Relaxed structures: P42/mnm TaO2(100) on Pnma LaRhO3(110)

4 cells of TaO2(100) on 1 of LaRhO3(110), with [001] along [001]; the film is strained by −1.6% and −3.4% in the plane and +2.8% along its normal. The learned potential PET-MAD placed the film on the substrate, for up to three pairs of terminations. DFT then relaxed up to 6 Å on each side of the interface, with the rest of the substrate held and the rest of the film rigid, and the same atoms of each slab alone.

The interface (20 La, 100 O, 20 Rh and 20 Ta atoms), relaxed in r2SCAN+rVV10:
160
Lattice="5.5137 0 0 0 9.7387 0 0 0 50.4" pbc="T T F"
O 1.539 5.68 7.421
Rh 0.21 6.913 7.418
O 0.368 8.795 7.586
La 5.509 3.323 7.806
O 4.051 1.091 8.026
O 1.341 1.518 8.013
O 3.324 3.775 8.067
La 2.811 8.91 8.205
O 4.046 6.736 8.306
Rh 0.072 0.422 9.043
Rh 2.7 5.397 9.019
O 1.062 4.32 9.7
La 2.741 2.343 9.896
O 2.105 7.171 9.999
O 1.748 0.129 10.227
O 5.099 2.085 10.213
O 4.41 8.938 10.256
La 5.365 6.788 10.487
O 3.853 4.762 10.663
Rh 0.015 3.713 11.368
Rh 2.739 8.556 11.369
O 1.68 2.713 12.058
La 0.083 0.633 12.24
O 0.537 5.375 12.415
O 3.834 7.25 12.522
O 1.078 8.216 12.52
O 3.294 0.352 12.627
La 2.84 5.094 12.802
O 4.436 3.012 12.98
Rh 2.757 2.023 13.678
Rh 0 6.893 13.678
O 1.078 1.034 14.376
La 2.674 8.691 14.555
O 2.22 3.695 14.73
O 4.436 5.569 14.836
O 1.679 6.535 14.835
O 4.977 8.41 14.941
La 5.431 3.414 15.117
O 3.834 1.332 15.295
Rh 0 0.343 15.993
Rh 2.757 5.212 15.993
O 1.679 9.093 16.691
La 0.083 7.011 16.87
O 0.537 2.014 17.045
O 1.078 4.855 17.15
O 3.834 3.889 17.151
O 3.294 6.73 17.256
La 2.84 1.734 17.431
O 4.436 9.39 17.61
Rh 0 3.532 18.308
Rh 2.757 8.401 18.308
O 1.078 7.412 19.006
La 2.674 5.33 19.184
O 2.22 0.334 19.36
O 4.436 2.209 19.466
O 1.679 3.175 19.465
O 4.977 5.05 19.571
La 5.431 0.053 19.746
O 3.834 7.71 19.925
Rh 2.757 1.852 20.623
Rh 0 6.721 20.623
O 1.679 5.732 21.321
La 0.083 3.65 21.499
O 0.537 8.392 21.674
O 3.834 0.529 21.781
O 1.078 1.495 21.779
O 3.294 3.369 21.886
La 2.84 8.112 22.061
O 4.436 6.03 22.24
Rh 0 0.172 22.938
Rh 2.757 5.041 22.938
O 1.078 4.052 23.636
La 2.674 1.97 23.814
O 2.22 6.712 23.989
O 4.436 8.587 24.096
O 1.679 9.553 24.094
O 4.997 1.641 24.23
La 5.449 6.386 24.328
O 3.85 4.342 24.557
Rh 2.751 8.254 25.223
Rh 5.51 3.321 25.269
O 1.782 2.552 25.949
O 4.023 7.006 26.116
La 0.008 0.12 26.31
O 3.117 0.042 26.51
La 2.687 5.042 26.524
O 0.296 4.88 26.603
O 1.304 7.589 26.586
O 4.563 2.446 26.801
Rh 2.758 1.818 27.521
Rh 5.184 6.675 27.673
O 1.112 1.023 28.324
O 4.918 8.51 28.29
O 2.652 3.6 28.429
La 2.603 8.525 28.493
La 0.291 3.239 28.577
O 3.449 6.21 28.591
O 0.656 5.809 29.285
O 3.642 1.104 29.397
Rh 3.031 5.008 30.153
O 5.142 7.655 30.869
O 5.212 2.806 30.978
Ta 1.053 6.281 31.047
O 2.241 7.839 30.958
Ta 3.64 1.741 31.093
O 2.17 2.929 31.094
Ta 3.739 6.92 31.789
O 2.41 0.667 32.313
O 4.878 0.686 32.342
Ta 0.904 1.908 32.283
O 5.202 5.607 32.501
O 2.234 5.711 32.725
O 3.719 3.288 33.309
O 3.654 8.136 33.377
O 0.893 8.177 33.413
O 0.955 3.205 33.596
Ta 2.431 4.536 34.231
Ta 5.01 4.56 34.186
Ta 2.21 9.409 34.15
Ta 5.107 9.426 34.152
O 3.653 0.866 35.134
O 3.744 5.714 35.245
O 0.927 5.678 35.276
O 0.912 0.738 35.404
O 5.058 3.296 35.79
O 2.308 8.164 35.778
O 5.039 8.174 35.788
O 2.3 3.332 35.857
Ta 0.92 2.122 36.731
Ta 3.677 2.122 36.731
Ta 0.92 6.991 36.731
Ta 3.677 6.991 36.731
O 2.296 0.982 37.776
O 5.053 0.982 37.776
O 2.296 5.851 37.776
O 5.053 5.851 37.776
O 0.923 3.38 38.29
O 3.68 3.38 38.29
O 0.923 8.249 38.29
O 3.68 8.249 38.29
Ta 2.301 4.572 39.253
Ta 5.058 4.572 39.253
Ta 2.301 9.442 39.253
Ta 5.058 9.442 39.253
O 0.92 0.909 40.277
O 3.677 0.909 40.277
O 0.92 5.778 40.277
O 3.677 5.778 40.277
O 2.297 3.497 40.989
O 5.053 3.497 40.989
O 2.297 8.366 40.989
O 5.053 8.366 40.989
Ta 0.921 2.178 41.683
Ta 3.678 2.178 41.683
Ta 0.921 7.047 41.683
Ta 3.678 7.047 41.683
O 2.298 1.748 42.975
O 5.055 1.748 42.975
O 2.298 6.617 42.975
O 5.055 6.617 42.975

The slab of Pnma LaRhO3(110) alone (20 La, 60 O and 20 Rh atoms), relaxed in r2SCAN+rVV10:
100
Lattice="5.5137 0 0 0 9.7387 0 0 0 35.84" pbc="T T F"
O 1.539 5.68 6.988
Rh 0.21 6.913 6.984
O 0.368 8.795 7.153
La 5.509 3.323 7.373
O 4.051 1.091 7.593
O 1.341 1.518 7.58
O 3.324 3.775 7.633
La 2.811 8.91 7.772
O 4.046 6.736 7.873
Rh 0.072 0.422 8.61
Rh 2.7 5.397 8.585
O 1.062 4.32 9.267
La 2.741 2.343 9.462
O 2.105 7.171 9.566
O 1.748 0.129 9.794
O 5.099 2.085 9.78
O 4.41 8.938 9.823
La 5.365 6.788 10.054
O 3.853 4.762 10.229
Rh 0.015 3.713 10.935
Rh 2.739 8.556 10.936
O 1.68 2.713 11.625
La 0.083 0.633 11.807
O 0.537 5.375 11.982
O 3.834 7.25 12.088
O 1.078 8.216 12.087
O 3.294 0.352 12.194
La 2.84 5.094 12.369
O 4.436 3.012 12.547
Rh 2.757 2.023 13.245
Rh 0 6.893 13.245
O 1.078 1.034 13.943
La 2.674 8.691 14.122
O 2.22 3.695 14.297
O 4.436 5.569 14.403
O 1.679 6.535 14.402
O 4.977 8.41 14.508
La 5.431 3.414 14.684
O 3.834 1.332 14.862
Rh 0 0.343 15.56
Rh 2.757 5.212 15.56
O 1.679 9.093 16.258
La 0.083 7.011 16.436
O 0.537 2.014 16.612
O 3.834 3.889 16.718
O 1.078 4.855 16.717
O 3.294 6.73 16.823
La 2.84 1.734 16.998
O 4.436 9.39 17.177
Rh 0 3.532 17.875
Rh 2.757 8.401 17.875
O 1.078 7.412 18.573
La 2.674 5.33 18.751
O 2.22 0.334 18.926
O 4.436 2.209 19.033
O 1.679 3.175 19.032
O 4.977 5.05 19.138
La 5.431 0.053 19.313
O 3.834 7.71 19.492
Rh 2.757 1.852 20.19
Rh 0 6.721 20.19
O 1.679 5.732 20.888
La 0.083 3.65 21.066
O 0.537 8.392 21.241
O 3.834 0.529 21.348
O 1.078 1.495 21.346
O 3.294 3.369 21.453
La 2.84 8.112 21.628
O 4.436 6.03 21.807
Rh 0 0.172 22.505
Rh 2.757 5.041 22.505
O 1.078 4.052 23.203
La 2.674 1.97 23.381
O 2.22 6.712 23.556
O 4.436 8.587 23.663
O 1.679 9.553 23.661
O 4.995 1.661 23.817
La 5.443 6.447 23.927
O 3.877 4.336 24.048
Rh 0.031 3.379 24.81
Rh 2.741 8.243 24.829
O 1.699 2.49 25.48
La 5.505 0.234 25.825
O 0.547 5.063 25.877
O 3.875 6.878 25.886
La 2.85 4.742 26.042
O 3.145 0.126 26.069
O 1.137 7.898 26.096
O 4.486 2.674 26.428
Rh 2.677 1.86 27.147
Rh 5.443 6.604 27.202
O 1.085 0.922 27.869
O 4.86 8.269 28.043
O 4.352 5.135 28.143
La 2.664 8.696 28.103
O 2.237 3.319 28.534
La 5.266 2.728 28.563
O 1.236 6.396 28.633
O 3.741 1.048 28.652
Rh 2.562 5.197 28.892

The strained slab of P42/mnm TaO2(100) alone (40 O and 20 Ta atoms), relaxed in r2SCAN+rVV10:
60
Lattice="5.5137 0 0 0 9.7387 0 0 0 25.6" pbc="T T F"
O 5.068 1.811 6.413
O 5.068 6.68 6.413
O 2.33 3.079 6.935
O 2.33 7.949 6.935
Ta 0.923 2.028 7.749
Ta 0.923 6.897 7.749
Ta 3.776 2.098 7.815
Ta 3.776 6.967 7.815
O 2.379 0.915 8.741
O 2.378 5.784 8.741
O 5.094 0.857 8.801
O 5.094 5.727 8.801
O 0.985 3.299 9.283
O 3.765 3.372 9.309
O 0.985 8.168 9.283
O 3.765 8.242 9.309
Ta 2.323 4.472 10.299
Ta 5.196 4.477 10.329
Ta 2.323 9.341 10.299
Ta 5.196 9.346 10.329
O 1.018 0.817 11.328
O 3.749 0.764 11.33
O 3.749 5.633 11.33
O 1.018 5.686 11.328
O 5.108 3.224 11.855
O 2.383 3.252 11.861
O 2.384 8.121 11.861
O 5.108 8.094 11.855
Ta 0.99 2.044 12.835
Ta 3.747 2.044 12.835
Ta 0.99 6.913 12.835
Ta 3.747 6.913 12.835
O 2.366 0.904 13.88
O 5.123 0.904 13.88
O 2.366 5.773 13.88
O 5.123 5.773 13.88
O 0.993 3.302 14.394
O 3.75 3.302 14.394
O 0.993 8.171 14.394
O 3.75 8.171 14.394
Ta 2.371 4.494 15.357
Ta 5.128 4.494 15.357
Ta 2.371 9.364 15.357
Ta 5.128 9.364 15.357
O 0.99 0.831 16.381
O 3.747 0.831 16.381
O 0.99 5.7 16.381
O 3.747 5.7 16.381
O 2.366 3.419 17.093
O 5.123 3.419 17.093
O 2.366 8.289 17.093
O 5.123 8.289 17.093
Ta 0.991 2.1 17.787
Ta 3.748 2.1 17.787
Ta 0.991 6.969 17.787
Ta 3.748 6.969 17.787
O 2.368 1.67 19.079
O 5.125 1.67 19.079
O 2.368 6.539 19.079
O 5.125 6.539 19.079
